Relaxed structures from a DFT study of the CsCl-type IrAl(110) / 7.9 Cl atoms per nm² / CsCl-type IrAl(110) junction

They can include metastable forms and reference structures, such as a clean host or a free molecule. Learned potentials proposed many of the starting structures, and made any amorphous part.

One of the parted halves (Al25Cl2Ir25), relaxed in r2SCAN with the first 20 atoms held:
52
Lattice="7.3328 0 0 2.4443 8.6418 0 0 0 37" pbc="T T F"
Ir 3.666 0 6.5
Al 6.111 0.864 6.5
Ir 1.222 1.728 6.5
Al 3.666 2.593 6.5
Ir 6.111 3.457 6.5
Al 1.222 4.321 6.5
Ir 3.666 5.185 6.5
Al 6.111 6.049 6.5
Ir 8.555 6.913 6.5
Al 3.666 7.778 6.5
Ir 0 0 8.617
Al 2.444 0.864 8.617
Ir 4.889 1.728 8.617
Al 7.333 2.593 8.617
Ir 2.444 3.457 8.617
Al 4.889 4.321 8.617
Ir 7.333 5.185 8.617
Al 2.444 6.049 8.617
Ir 4.889 6.913 8.617
Al 7.333 7.778 8.617
Ir 3.669 0 10.719
Al 6.111 0.869 10.727
Ir 1.226 1.732 10.718
Al 3.675 2.59 10.73
Ir 6.107 3.455 10.724
Al 8.55 4.326 10.719
Ir 3.668 5.184 10.719
Al 6.106 6.052 10.732
Ir 8.552 6.913 10.728
Al 3.669 7.777 10.735
Ir 7.333 0.013 12.79
Ir 4.891 1.723 12.823
Ir 2.44 3.462 12.78
Ir 7.324 5.176 12.801
Ir 4.896 6.919 12.828
Al 2.451 0.858 12.852
Al 7.323 2.595 12.861
Al 4.895 4.32 12.882
Al 2.45 6.054 12.851
Al 7.338 7.776 12.873
Ir 1.243 1.732 14.811
Ir 3.66 5.2 14.844
Ir 8.6 6.939 14.843
Ir 3.746 0.116 14.862
Ir 6.221 3.55 14.899
Al 3.669 2.656 15.014
Al 1.275 4.372 15.065
Al 6.151 6.075 15.089
Al 3.673 7.8 15.072
Al 6.14 0.873 15.191
Cl 5.429 7.601 16.947
Cl 5.986 2.328 17.064

One of the parted halves (Al25Cl3Ir25), relaxed in r2SCAN with the first 20 atoms held:
53
Lattice="7.3328 0 0 2.4443 8.6418 0 0 0 37" pbc="T T F"
Al 1.983 0.205 25.985
Ir 4.427 1.069 25.985
Al 6.871 1.933 25.985
Ir 1.983 2.797 25.985
Al 4.427 3.661 25.985
Ir 6.871 4.526 25.985
Al 1.983 5.39 25.985
Ir 4.427 6.254 25.985
Al 6.871 7.118 25.985
Ir 9.315 7.982 25.985
Al 5.649 0.205 28.102
Ir 0.761 1.069 28.102
Al 3.205 1.933 28.102
Ir 5.649 2.797 28.102
Al 8.093 3.661 28.102
Ir 3.205 4.526 28.102
Al 5.649 5.39 28.102
Ir 8.093 6.254 28.102
Al 3.205 7.118 28.102
Ir 5.649 7.982 28.102
Cl 5.137 1.826 17.584
Cl 1.485 2.056 17.639
Cl 4.976 6.943 17.653
Al 5.656 0.217 19.429
Al 3.219 1.968 19.448
Al 8.128 3.704 19.489
Al 5.665 5.434 19.518
Al 3.202 7.107 19.512
Ir 5.726 2.921 19.733
Ir 0.705 0.986 19.767
Ir 3.198 4.536 19.79
Ir 8.119 6.259 19.773
Ir 5.729 8.077 19.773
Al 1.987 0.202 21.749
Al 6.861 1.94 21.738
Al 4.422 3.663 21.746
Ir 4.427 1.069 21.776
Ir 1.973 2.783 21.777
Ir 6.861 4.518 21.808
Al 1.985 5.391 21.764
Ir 4.44 6.265 21.791
Al 6.886 7.117 21.752
Ir 9.328 8.002 21.811
Al 5.647 0.211 23.868
Ir 0.765 1.074 23.889
Al 3.207 1.935 23.861
Ir 5.647 2.795 23.882
Al 8.097 3.66 23.868
Ir 3.206 4.521 23.886
Al 5.648 5.393 23.874
Ir 8.094 6.256 23.878
Al 3.207 7.118 23.87
Ir 5.65 7.987 23.889
